Relaxed structures: AlAu on amorphous SiO2

The learned potential PET-MAD made the oxide and the electrode by melting and quenching. DFT then relaxed the atoms toward forces of 0.1 eV/Å.

A periodic stack of oxide and electrode (Al36Au36O68Si34), relaxed in r2SCAN:
174
Lattice="10.5 0 0 0 10.5 0 0 0 26.4923" pbc="T T T"
Si 2.263 7.842 0.045
O 6.542 8.131 0.099
Si 5.104 8.941 0.196
O 9.022 9.295 0.159
O 1.79 6.306 0.303
O 4 2.089 0.359
O 8.376 3.605 0.567
Si 7.943 8.385 0.924
Si 2.865 3.015 1.032
O 6.52 1.759 1.137
O 1.885 8.858 1.253
O 8.754 7.066 1.479
Si 7.843 2.509 1.704
O 1.773 2.145 1.843
O 4.778 9.222 1.754
O 8.957 1.377 2.081
O 3.557 4.058 2.074
O 7.436 9.162 2.243
Si 5.936 9.297 2.844
Si 1.647 9.373 2.792
O 0.063 9.831 2.836
Si 9.052 6.675 3.019
O 7.413 3.177 3.133
O 2.414 0.207 3.369
Si 9.632 0.587 3.351
Si 1.764 1.722 3.41
O 10.274 5.627 3.473
O 5.936 0.206 3.605
Si 3.604 4.079 3.701
O 7.685 6.128 3.709
O 2.259 8.133 3.67
O 5.668 8.056 3.823
O 0.249 1.607 3.993
O 9.65 7.792 4.109
O 2.581 2.891 4.207
O 5.061 3.66 4.233
O 3.269 5.6 4.195
O 8.478 0.191 4.454
Si 6.584 3.229 4.54
Si 2.784 7.051 4.766
Si 6.902 0.311 4.915
Si 10.392 6.529 4.9
Si 7.668 5.864 5.329
O 6.659 1.835 5.4
Si 5.623 8.083 5.434
O 7.205 4.34 5.542
O 1.359 6.705 5.551
O 4.011 7.702 5.689
O 6.295 9.559 5.845
O 9.208 6.009 5.92
O 6.6 6.906 5.992
Au 10.157 8.763 8.332
Au 10.481 1.038 8.437
Au 0.158 3.893 8.361
Au 4.121 7.072 8.737
Au 7.895 10.198 8.831
Al 2.18 5.282 8.906
Al 10.123 6.344 9.048
Au 6.388 2.84 9.118
Au 7.615 7.389 9.251
Al 1.819 8.082 9.315
Al 4.45 1.368 9.642
Al 5.928 5.437 9.564
Al 8.72 2.175 9.69
Al 1.811 2.439 9.672
Al 5.704 8.951 9.703
Au 2.432 10.488 9.729
Au 3.927 3.848 9.902
Au 8.375 4.751 9.937
Al 10.432 0.004 10.853
Au 6.407 0.546 11.037
Au 1.192 6.272 11.178
Al 3.716 7.152 11.235
Au 9.637 8.153 11.311
Al 6.951 3.383 11.723
Al 10.018 4.276 11.754
Al 7.568 6.578 11.812
Al 3.979 10.385 11.859
Al 2.511 4.275 11.959
Au 1.894 8.898 11.976
Au 0.961 2.194 12.09
Au 8.742 1.453 12.195
Au 5.171 5.286 12.205
Au 5.771 8.433 12.307
Au 4.563 2.345 12.386
Al 8.133 9.549 12.67
Au 9.616 6.216 13.428
Al 1.107 0.023 13.724
Al 1.573 7.132 13.801
Au 8.306 3.788 13.903
Al 2.522 2.545 14.148
Au 3.81 9.285 14.209
Al 5.676 3.899 14.349
Al 5.136 6.848 14.296
Al 4.924 1.163 14.512
Au 3.01 5.147 14.453
Al 7.659 1.403 14.632
Au 7.54 7.769 14.595
Al 0.473 4.599 14.816
Au 10.458 2.075 14.881
Au 9.301 9.989 15.078
Al 6.004 9.498 15.551
Al 9.922 7.492 15.67
Au 1.459 8.877 15.678
Al 8.016 5.459 15.973
Al 3.222 0.34 16.425
Au 3.9 2.838 16.364
Au 5.177 5.432 16.449
Au 7.082 3.18 16.561
Al 3.548 7.581 16.56
Al 1.328 2.867 16.979
Al 8.887 1.512 17.163
Au 0.076 5.11 17.221
Al 2.65 5.136 17.226
Al 6.444 7.402 17.224
Au 0.707 0.539 17.3
Al 5.859 1.143 17.27
Au 7.72 9.779 17.679
Au 8.886 7.149 17.957
Au 4.824 9.306 18.048
Au 1.428 7.402 18.216
Al 2.415 9.673 18.712
Al 10.136 9.197 18.77
O 2.555 0.288 20.03
O 7.795 1.049 20.544
Si 4.884 9.061 20.487
O 3.078 2.866 20.598
O 4.686 5.083 20.576
O 9.96 9.905 20.558
O 5.581 0.03 20.909
O 5.633 7.603 20.877
O 5.655 2.724 20.964
Si 2.677 1.397 21.151
Si 6.389 1.364 21.345
Si 4.346 3.645 21.254
Si 8.515 10.351 21.339
Si 5.212 6.233 21.615
O 3.759 9.041 21.731
O 1.18 1.383 21.815
Si 0.314 0.049 21.923
O 7.598 9.138 21.868
O 3.726 1.062 22.369
O 6.41 5.487 22.517
O 9.392 0.485 22.566
O 3.957 6.459 22.656
O 0.968 9.304 22.7
O 3.949 3.88 22.825
O 6.944 1.51 22.884
Si 4.026 10.063 22.966
Si 6.934 8.917 23.375
O 5.553 9.794 23.51
Si 3.736 5.237 23.714
O 6.455 7.492 23.896
Si 6.45 5.896 24.128
O 8.259 9.174 24.25
O 2.939 9.986 24.193
Si 1.4 9.476 24.271
Si 7.418 2 24.356
O 8.429 3.268 24.367
O 2.267 5.317 24.394
O 5.018 5.372 24.745
O 0.188 10.373 24.916
O 6.024 2.292 25.14
O 7.668 5.501 25.142
O 1.428 8.157 25.176
O 8.248 0.957 25.287
Si 9.109 10.102 25.25
Si 8.724 4.312 25.594
O 10.276 4.872 25.579
Si 1.402 5.083 25.77
O 5.298 10.434 26.089
O 3.857 8.041 26.177
Si 5.447 1.518 26.445
O 2.026 3.736 26.372

A periodic stack of oxide and electrode (Al36Au36O68Si34), relaxed in r2SCAN:
174
Lattice="10.5 0 0 0 10.5 0 0 0 27.4139" pbc="T T T"
O 3.513 10.357 0.265
O 1.125 5.631 0.361
O 2.551 3.412 0.767
O 5.167 8.403 1.042
Si 6.577 7.645 1.232
O 9.938 7.473 1.407
Si 4.138 9.558 1.506
O 7.702 8.74 1.588
Si 0.346 6.164 1.696
O 1.478 1.25 2.094
Si 2.317 2.658 2.199
O 9.924 4.926 2.23
O 2.885 8.771 2.166
O 9.854 10.068 2.187
Si 9.154 8.61 2.28
O 4.9 0.152 2.415
O 6.434 6.517 2.417
Si 0.101 0.828 2.878
O 9.75 2.241 2.931
O 3.713 2.387 2.923
O 1.369 6.672 2.852
O 1.458 3.635 3.158
O 3.903 6.498 3.158
Si 2.664 7.553 3.209
Si 10.345 3.734 3.261
Si 4.543 1.18 3.608
Si 5.399 6.874 3.614
O 8.948 8.09 3.805
O 5.542 8.512 3.894
O 5.837 1.903 4.246
O 0.416 0.313 4.382
O 3.664 0.346 4.697
O 9.973 4.205 4.747
O 2.581 8.281 4.65
O 7.351 4.108 4.947
O 5.667 6.565 5.213
Si 6.619 2.699 5.42
Si 8.768 7.943 5.415
Si 5.784 8.214 5.507
Si 3.173 9.532 5.52
Si 8.715 4.695 5.625
O 7.856 1.71 5.846
O 8.8 6.327 5.768
O 7.314 8.529 5.935
Si 0.321 10.282 5.911
O 9.928 8.902 6.05
O 4.54 8.943 6.278
O 1.866 9.986 6.398
O 5.67 3.039 6.652
O 10.158 0.989 6.789
O 8.896 3.818 7.056
Si 8.812 1.878 7.163
Al 5.224 2.931 8.303
Al 8.805 4.388 8.885
Au 10.345 6.563 8.855
Au 2.793 3.139 9.047
Au 2.726 6.389 9.041
Au 4.395 0.764 9.085
Au 7.653 6.797 9.206
Al 8.043 1.599 9.474
Au 6.709 9.879 9.583
Al 1.841 0.798 9.75
Au 0.003 2.527 9.747
Al 5.261 7.689 9.8
Au 2.984 9.01 10.004
Al 1.084 4.747 10.064
Au 6.673 3.682 10.198
Al 0.558 8.551 10.238
Al 4.39 4.843 10.312
Au 9.376 10.266 10.86
Al 5.861 1.099 11.309
Al 7.598 8.319 11.375
Au 6.558 5.98 11.821
Au 3.853 6.855 11.782
Au 4.159 2.913 11.911
Au 0.805 6.701 12.017
Au 2.959 0.488 12.074
Al 0.347 1.528 12.063
Au 8.128 2.159 12.106
Au 5.156 9.301 12.309
Au 10.481 4.06 12.389
Al 2.507 4.683 12.616
Al 2.34 8.636 12.736
Al 8.886 6.097 12.814
Al 9.876 8.671 12.906
Al 6.213 3.632 13.208
Au 7.563 9.803 13.503
Al 2.735 2.087 13.989
Al 5.245 7.337 13.997
Au 0.932 10.454 13.955
Al 8.974 3.646 14.304
Au 2.725 6.538 14.414
Al 5.065 0.038 14.617
Au 7.334 1.736 14.828
Au 6.995 5.655 14.775
Au 1.26 3.921 14.941
Al 9.241 10.426 15.236
Au 4.727 2.642 15.324
Al 8.691 7.701 15.265
Al 1.483 8.533 15.473
Al 4.487 5.149 15.643
Al 0.815 1.611 15.936
Au 6.326 8.643 16.017
Au 2.965 0.049 16.149
Au 9.408 5.266 16.278
Al 3.914 8.06 16.543
Al 1.414 5.911 16.561
Al 7.777 3.352 16.845
Al 6.594 0.599 17.14
Al 2.811 3.383 17.133
Au 10.395 7.811 17.242
Au 9.133 1.291 17.356
Al 7.367 6.43 17.442
Al 8.494 9.311 17.746
Al 10.484 3.522 17.82
Au 5.769 4.346 17.771
Au 3.366 5.734 18.031
Au 4.616 1.741 18.067
Al 1.728 9.354 18.175
Au 1.562 1.403 18.378
Au 6.619 8.348 19.107
Au 3.715 8.226 19.198
O 10.341 4.299 19.372
Al 5.402 6.193 19.532
Al 4.986 10.313 19.502
Si 0.871 1.25 20.622
Si 9.9 3.886 20.835
O 8.247 3.981 20.973
O 10.317 2.375 21.2
O 0.298 10.324 21.229
O 4.823 0.509 21.315
O 5.819 5.391 21.258
O 2.245 1.636 21.478
O 0.055 7.626 21.543
O 4.425 3.185 21.758
Si 3.741 1.742 21.904
Si 7.391 4.987 21.86
O 10.469 4.961 21.968
O 8.254 6.3 22.167
Si 0.161 9.109 22.245
Si 9.893 6.407 22.396
Si 5.114 4.423 22.509
O 4.098 8.93 22.938
Si 4.863 10.344 22.88
O 6.625 4.208 23.101
O 9.279 9.175 23.143
O 1.454 9.096 23.246
O 3.927 1.099 23.394
O 4.097 5.011 23.579
O 6.253 10.373 23.678
Si 2.821 8.65 23.948
O 10.044 6.856 23.98
O 2.78 7.091 24.364
Si 9.138 8.159 24.426
O 10.363 1.221 24.711
O 7.687 7.497 24.734
Si 3.768 5.929 24.898
Si 6.337 0.014 25.321
O 5.185 6.593 25.332
O 3.145 9.513 25.261
O 9.584 9.16 25.65
Si 9.422 0.297 25.746
O 7.811 0.595 25.685
O 5.042 0.863 25.826
Si 6.461 7.483 25.793
O 2.333 1.385 25.942
O 6.082 9.048 25.942
Si 0.773 1.815 25.983
O 3.028 5.034 26.039
Si 3.52 0.309 26.152
O 0.841 3.429 26.223
O 10.263 0.963 27.019
Si 1.895 4.39 27.049
O 6.926 6.924 27.237

A periodic stack of oxide and electrode (Al36Au36O68Si34), relaxed in r2SCAN:
174
Lattice="10.5 0 0 0 10.5 0 0 0 27.5591" pbc="T T T"
Si 2.849 5.955 0.217
O 0.657 2.693 0.294
Si 1.33 10.124 0.482
O 1.335 6.078 0.81
Si 0.165 7.205 0.806
O 0.816 8.673 0.915
O 3.759 5.102 1.276
O 6.435 8.948 1.299
Si 3.872 3.465 1.351
O 1.306 0.626 1.751
Si 1.107 2.242 1.801
O 9.618 7.116 2.029
O 2.533 2.942 2.105
O 5.174 2.857 2.08
O 6.997 0.863 2.433
Si 6.811 9.741 2.652
O 10.443 2.623 2.864
Si 6.172 2.109 3.109
O 8.238 9.107 3.221
Si 9.291 7.859 3.426
O 5.434 9.554 3.518
O 7.069 3.281 3.785
O 0.283 8.036 4.158
O 3.003 0.56 4.288
O 5.399 1.423 4.36
Si 10.335 3.04 4.438
O 8.537 6.794 4.374
Si 4.549 0.029 4.498
O 10.231 4.675 4.51
O 4.457 4.68 4.895
O 1.227 2.528 5.045
O 8.982 2.522 5.248
O 2.151 6.062 5.178
Si 7.569 3.392 5.337
Si 9.269 5.708 5.306
Si 1.137 7.354 5.389
Si 2.352 1.457 5.527
Si 3.626 5.763 5.818
O 8.051 4.843 5.899
O 4.479 9.724 5.879
O 3.635 2.318 6.08
Si 4.653 3.533 6.082
O 2.051 8.434 6.122
O 4.286 7.152 6.23
O 6.225 3.139 6.27
O 10.348 6.623 6.266
O 1.722 0.582 6.668
Si 3.624 8.614 6.739
O 3.852 4.652 7.143
Al 10.116 6.948 8.252
Al 1.587 0.352 8.386
Au 7.752 6.276 8.643
Al 3.221 4.279 8.94
Au 3.732 9.244 8.974
Au 10.035 9.353 8.987
Al 5.996 8.011 9.215
Au 3.612 1.708 9.429
Au 1.079 2.826 9.421
Al 9.588 4.445 9.379
Au 1.3 5.71 9.603
Al 1.649 8.223 9.9
Al 6.045 1.569 9.978
Al 9.645 1.204 10.061
Au 7.519 10.131 10.143
Au 5.229 3.995 10.387
Au 4.032 6.657 10.355
Al 8.647 7.853 10.647
Au 7.947 3.108 10.741
Al 6.851 5.686 11.101
Al 1.863 1.13 11.425
Au 4.344 10.345 11.505
Au 9.43 5.666 11.729
Au 6.138 8.043 11.743
Al 10.363 3.227 11.815
Au 0.203 9.697 11.767
Al 4.28 2.337 12.127
Au 1.77 6.959 12.197
Al 3.703 5.197 12.428
Au 6.552 1.202 12.651
Al 2.495 9.331 12.844
Al 7.967 9.537 12.808
Au 2.109 3.165 13.06
Au 9.244 1.19 13.202
Al 9.961 7.657 13.191
Au 5.957 3.908 13.452
Al 7.877 5.446 13.767
Al 5.043 9.29 13.823
Au 5.358 6.634 14.012
Al 1.125 5.424 14.085
Au 1.219 0.606 14.237
Au 9.813 3.763 14.326
Al 3.056 7.36 14.669
Al 7.684 2.331 14.849
Au 7.96 7.792 14.826
Au 3.448 4.594 15.111
Al 9.574 9.86 15.216
Au 5.418 1.012 15.323
Al 3.052 1.975 15.318
Au 0.575 7.662 15.518
Al 9.364 5.8 15.986
Al 5.515 3.436 16.072
Al 0.006 1.911 16.246
Al 6.58 9.469 16.246
Al 2.173 9.698 16.174
Al 4.789 5.962 16.882
Au 4.279 8.458 16.862
Au 8.236 0.721 17.059
Au 8.732 3.482 17.09
Au 2.403 6.433 17.231
Au 6.888 7.22 17.426
Al 4.399 0.343 17.582
Au 2.044 1.505 17.634
Al 2.665 3.929 17.553
Au 0.268 9.885 17.863
Au 6.363 4.562 18.219
Au 0.348 4.954 18.163
Al 0.193 7.435 18.189
Al 8.429 8.993 18.213
Al 7.04 2.142 18.732
Au 4.562 2.493 18.69
Al 8.505 5.76 18.676
O 7.914 1.977 20.471
O 10.31 3.197 20.772
O 10.456 0.498 21.013
Si 9.53 1.824 21.112
O 0.446 8.279 21.316
O 1.062 5.576 21.506
Si 0.239 4.234 21.945
O 6.345 0.541 22.01
Si 0.198 9.729 22.043
Si 7.265 1.869 22.065
Si 1.05 7.047 22.218
O 8.821 1.846 22.585
O 2.519 7.521 22.726
O 9.43 4.762 22.788
O 9.289 9.63 22.831
O 6.487 2.933 23.014
O 1.087 3.303 22.984
O 4.232 9.521 22.952
O 1.524 9.922 23.004
Si 5.593 10.314 23.28
O 0.099 6.945 23.54
Si 2.789 8.956 23.456
O 6.774 9.329 23.842
Si 9.799 5.652 24.109
Si 8.355 9.677 24.135
O 5.176 1.045 24.27
Si 5.78 2.557 24.452
Si 0.945 3.324 24.6
O 8.34 0.642 24.801
O 4.738 3.703 24.879
O 0.343 4.782 25.002
O 8.52 6.111 24.977
O 2.844 8.75 25.07
O 10.466 2.231 25.244
O 2.358 2.939 25.236
O 9.003 8.675 25.197
O 6.763 2.448 25.731
Si 3.546 3.707 25.978
Si 8.616 7.357 26.021
Si 7.707 1.221 26.172
O 3.005 5.181 26.354
O 5.055 9.038 26.465
Si 3.483 8.789 26.564
Si 10.352 1.773 26.784
O 7.237 7.685 26.775
O 0.359 0.239 26.902
O 7.074 10.458 26.917
O 9.827 7.018 27.012
O 8.795 1.845 27.174
Si 6.45 9.022 27.256
O 3.944 2.954 27.358
O 3.325 7.449 27.45
O 2.812 9.99 27.414

A periodic stack of oxide and electrode (Al36Au36O68Si34), relaxed in r2SCAN:
174
Lattice="10.5 0 0 0 10.5 0 0 0 26.6103" pbc="T T T"
O 5.725 5.197 0.034
O 2.97 8.901 0.019
Si 7.006 4.216 0.107
Si 4.21 5.549 0.49
O 10.158 3.013 0.634
O 8.332 4.954 0.672
O 2.236 2.31 0.851
O 7.619 8.935 0.937
O 6.759 2.958 1.081
O 0.35 5.464 1.301
O 4.13 6.926 1.341
Si 9.663 4.363 1.378
O 3.734 4.373 1.468
Si 3.108 8.172 1.484
Si 3.29 2.9 1.917
O 4.58 1.921 1.96
O 1.652 7.661 1.951
O 9.518 7.527 2.208
Si 8.608 8.851 2.21
O 9.582 10.135 2.209
Si 0.418 6.721 2.332
Si 6.046 2.424 2.426
O 3.661 9.204 2.583
O 9.384 4.131 2.969
O 6.982 1.287 3.111
O 0.558 1.594 3.126
O 2.666 3.049 3.396
Si 10.246 0.266 3.534
O 5.828 3.601 3.551
O 7.699 8.936 3.563
O 0.512 6.043 3.81
O 7.088 6.418 3.851
Si 4.044 9.376 4.145
Si 1.473 2.369 4.236
Si 10.161 4.731 4.281
O 0.638 9.697 4.323
O 4.529 0.39 4.406
Si 6.782 7.929 4.396
O 5.261 8.338 4.49
O 9.128 0.685 4.614
Si 7.649 1.223 4.613
O 0.603 3.58 4.914
Si 6.181 3.451 5.136
O 7.642 2.741 5.187
O 2.866 9.112 5.192
O 1.968 1.249 5.281
Si 7.567 5.853 5.315
O 9.047 5.26 5.355
O 6.736 0.365 5.644
Si 1.615 10.118 5.615
Si 5.171 0.846 5.835
O 5.12 2.488 5.877
O 6.399 4.885 5.857
O 7.383 7.437 5.958
O 4.522 0.151 7.091
Al 7.508 7.724 7.914
Au 1.025 10.052 7.912
Au 2.206 7.379 8.426
Au 2.237 2.074 8.653
Al 10.206 8.052 8.719
Al 4.272 0.527 8.768
Au 8.887 5.849 8.874
Au 5.978 5.912 8.911
Au 8.4 9.825 8.894
Au 4.652 3.305 9.23
Al 0.896 5.508 9.411
Au 6.506 1.382 9.597
Al 0.379 0.987 9.937
Au 9.971 3.46 9.905
Al 7.44 3.967 9.947
Au 4.296 8.783 10.083
Al 1.826 9.208 10.224
Au 3.401 5.62 10.376
Al 6.709 9.464 10.733
Al 2.618 3.05 10.95
Au 8.77 1.195 11.143
Au 0.123 7.419 11.219
Al 5.486 6.811 11.28
Au 7.946 7.459 11.813
Al 6.301 2.502 11.938
Au 1.096 4.91 11.897
Au 1.782 0.566 12.059
Au 6.939 4.949 12.333
Al 0.141 2.62 12.408
Al 9.364 9.531 12.35
Al 4.339 9.942 12.367
Al 4.33 4.646 12.605
Au 4.06 1.998 12.832
Al 1.641 8.568 12.834
Au 6.831 0.224 13.035
Al 9.408 5.569 13.088
Au 3.875 7.454 13.42
Au 8.367 2.75 13.58
Al 6.35 8.23 13.679
Al 2.087 5.564 14.093
Al 1.796 2.045 14.481
Au 0.278 10.05 14.501
Al 6.468 3.933 14.718
Au 3.156 10.294 14.743
Au 3.756 3.863 15.038
Al 8.508 0.601 15.073
Al 5.515 0.618 15.161
Al 10.175 3.627 15.174
Au 7.588 6.313 15.151
Al 4.925 6.213 15.32
Au 0.065 6.151 15.414
Al 9.295 8.307 15.437
Al 1.839 8.055 15.488
Au 6.875 9.062 16.11
Al 0.242 1.102 16.797
Au 8.555 2.49 16.823
Au 5.655 2.603 16.758
Al 4.323 9.053 16.762
Al 3.211 1.405 16.899
Au 1.613 3.338 16.957
Al 7.164 4.685 17.318
Al 4.07 4.632 17.544
Al 7.121 0.577 17.636
Au 2.961 7.025 17.589
Au 1.8 9.782 17.63
Au 5.728 6.743 17.692
Au 9.3 9.421 17.836
Au 9.639 5.036 17.876
Al 0.436 7.485 17.882
Al 8.177 7.12 17.963
Au 4.755 0.327 18.561
Al 1.524 5.214 18.609
O 4.362 4.031 19.407
Si 3.135 3.319 20.382
O 1.801 4.452 20.446
O 1.995 2.129 20.542
O 6.894 3.192 20.452
O 9.717 3.161 20.549
Si 5.516 4.029 20.702
Si 0.776 3.17 21.002
Si 8.266 2.681 21.208
O 8.389 1.069 21.269
O 5.862 5.495 21.287
O 9.921 9.3 21.327
O 8.014 7.115 21.378
O 4.299 3.28 21.564
Si 9.038 8.14 22.111
Si 6.765 6.472 22.229
Si 9.129 10.486 22.202
O 0.749 3.116 22.6
O 8.066 3.184 22.718
O 5.939 7.705 22.879
O 8.155 9.337 22.862
O 9.915 7.295 23.176
O 9.947 0.7 23.416
O 7.377 5.606 23.445
O 1.742 5.248 23.595
Si 0.708 4.046 23.91
Si 8.124 4.255 23.92
O 9.689 4.521 24.203
O 2.575 7.628 24.247
Si 5.627 8.543 24.229
O 4.307 9.553 24.159
Si 10.194 7.687 24.738
Si 2.075 6.22 24.839
O 0.394 9.151 24.757
Si 10.239 0.113 24.927
O 6.732 9.349 25.035
O 1.309 3.38 25.231
O 7.36 3.692 25.217
Si 3.551 8.509 25.176
O 4.908 7.567 25.337
O 0.627 6.607 25.481
O 8.794 7.798 25.53
O 0.721 1.002 25.807
O 8.876 10.462 25.774
O 3.116 5.603 25.892
Si 7.986 9.133 25.988
Si 0.972 2.432 26.493

A periodic stack of oxide and electrode (Al36Au36O68Si34), relaxed in r2SCAN:
174
Lattice="10.5 0 0 0 10.5 0 0 0 27.2509" pbc="T T T"
Si 0.767 5.85 0.332
O 1.451 1.574 0.352
Si 0.474 2.88 0.57
O 4.697 7.863 0.823
O 7.507 9.407 0.801
O 0.939 4.366 0.981
O 0.963 9.522 0.956
Si 5.501 4.872 1.4
O 6.753 5.969 1.544
O 0.425 6.975 1.455
O 9.879 2.471 1.708
O 4.087 5.565 1.782
Si 1.109 8.33 2.064
Si 4.075 7.177 2.15
O 2.63 7.87 2.399
Si 7.508 9.709 2.369
O 6.093 0.035 2.51
O 6.13 3.955 2.627
O 8.805 4.628 2.691
O 8.927 10.444 2.697
Si 7.296 5.121 2.853
Si 9.58 3.281 3.084
O 7.38 8.454 3.381
O 0.41 8.93 3.418
O 4.984 7.368 3.462
O 0.494 3.618 3.803
Si 10.148 10.331 3.79
Si 5.401 0.396 3.901
O 0.813 1.022 3.866
O 4.274 1.565 3.889
O 8.714 2.44 4.175
O 7.129 5.973 4.188
Si 6.421 7.447 4.242
O 6.639 0.905 4.815
Si 1.013 2.418 4.764
O 4.755 9.691 4.795
O 9.375 0.056 5.225
O 2.483 2.894 5.24
Si 3.803 2.001 5.398
Si 9.065 1.633 5.574
O 6.363 7.767 5.794
O 0 2.265 6.041
O 5.162 2.55 6.172
O 3.325 0.703 6.254
Si 6.383 1.459 6.306
Si 4.296 9.879 6.384
O 7.899 1.885 6.702
O 5.753 0.151 7.142
Al 6.06 7.364 7.442
Au 3.557 8.083 7.652
Au 4.321 5.543 8.286
Au 8.165 8.542 8.67
Al 1.947 6.262 8.841
Al 2.798 3.622 9.021
Au 0.927 8.575 9.049
Al 6.285 10.156 9.013
Au 6.977 6.034 9.379
Au 1.478 0.909 9.535
Au 4.218 1.555 9.457
Al 5.69 3.763 9.503
Au 0.314 4.481 9.746
Al 9.573 6.664 9.733
Al 3.255 9.666 9.659
Al 9.604 10.295 9.742
Au 7.179 1.753 10.177
Al 8.358 4.181 10.388
Au 5.219 8.317 10.62
Au 9.848 2.094 10.903
Au 2.728 5.331 11.164
Al 1.713 2.824 11.305
Al 1.858 7.764 11.354
Al 5.454 5.734 11.531
Al 5.333 0.785 11.621
Al 7.404 7.791 11.829
Au 9.829 8.493 11.775
Au 4.465 3.316 11.915
Al 8.536 0.243 12.194
Al 6.872 3.055 12.55
Al 3.745 9.305 12.517
Au 0.28 5.992 12.652
Au 2.947 1.113 12.809
Au 7.854 5.401 12.815
Al 9.716 3.658 12.97
Au 3.817 6.914 13.146
Al 0.997 9.885 13.113
Au 6.401 9.748 13.283
Au 1.689 3.542 13.768
Au 10.211 1.471 14.153
Al 7.673 1.176 14.622
Al 4.033 2.905 14.616
Al 5.628 5.83 14.582
Al 2.15 5.811 14.707
Al 10.059 7.019 14.844
Au 7.461 7.566 14.849
Al 4.8 8.544 14.952
Au 9.52 9.472 15.02
Au 6.406 3.456 15.097
Au 1.939 8.366 15.162
Al 2.52 0.383 15.277
Au 5.146 0.715 15.479
Al 8.146 5.285 15.868
Au 0.118 4.894 16.227
Al 0.801 2.408 16.442
Au 8.74 2.813 16.515
Au 2.804 4.118 16.664
Au 4.127 6.701 16.727
Al 5.296 4.568 17.159
Au 5.815 8.994 17.211
Al 7.022 0.825 17.348
Al 1.678 6.575 17.319
Al 8.256 8.78 17.26
Al 3.884 1.89 17.374
Al 0.526 8.97 17.369
Al 3.294 9.041 17.47
Au 9.536 0.46 17.639
Au 1.849 0.555 17.814
Au 7.032 6.448 17.857
Au 9.772 7.016 18.214
Al 7.854 4.175 18.423
Au 5.883 2.626 18.666
O 8.87 4.069 20.04
O 0.781 5.35 20.421
O 0.815 2.611 20.47
Si 10.467 3.963 20.7
O 2.017 0.199 21.452
O 2.037 7.828 21.471
Si 1.469 6.274 21.649
Si 1.106 1.552 21.712
Si 8.257 4.373 21.65
O 8.171 5.971 21.781
O 9.119 8.409 21.801
O 10.114 0.833 21.913
O 6.943 3.607 22.14
O 9.731 3.882 22.189
O 2.596 5.21 22.158
Si 1.919 9.276 22.296
Si 9.598 9.854 22.462
O 0.214 6.444 22.633
Si 9.186 6.973 22.589
O 1.865 2.611 22.793
O 4.387 3.369 22.994
Si 2.851 3.921 23.147
O 0.494 9.323 23.114
O 8.219 10.169 23.22
Si 5.947 3.082 23.357
O 2.97 9.433 23.514
O 6.285 1.5 23.603
O 8.755 6.824 24.132
Si 7.571 0.725 24.234
O 8.744 1.809 24.555
O 2.648 4.67 24.61
O 6.32 3.877 24.694
O 2.068 7.416 24.787
Si 2.503 8.996 25.017
Si 2.801 6.088 25.427
O 7.293 10.428 25.614
O 4.358 6.488 25.678
Si 8.854 6.574 25.732
O 1.43 10.019 25.706
O 6.272 8.142 26.026
O 3.794 9.046 25.974
Si 9.083 2.029 26.121
O 7.731 5.472 26.138
Si 6.884 4.094 26.192
O 8.774 8.104 26.281
O 10.279 3.08 26.357
O 10.22 5.97 26.353
Si 4.774 7.859 26.469
Si 7.495 9.07 26.502
O 9.714 0.613 26.731
O 7.741 2.785 26.694
O 2.223 6.048 26.927
Si 0.779 0.158 27.068
O 5.597 4.205 27.188
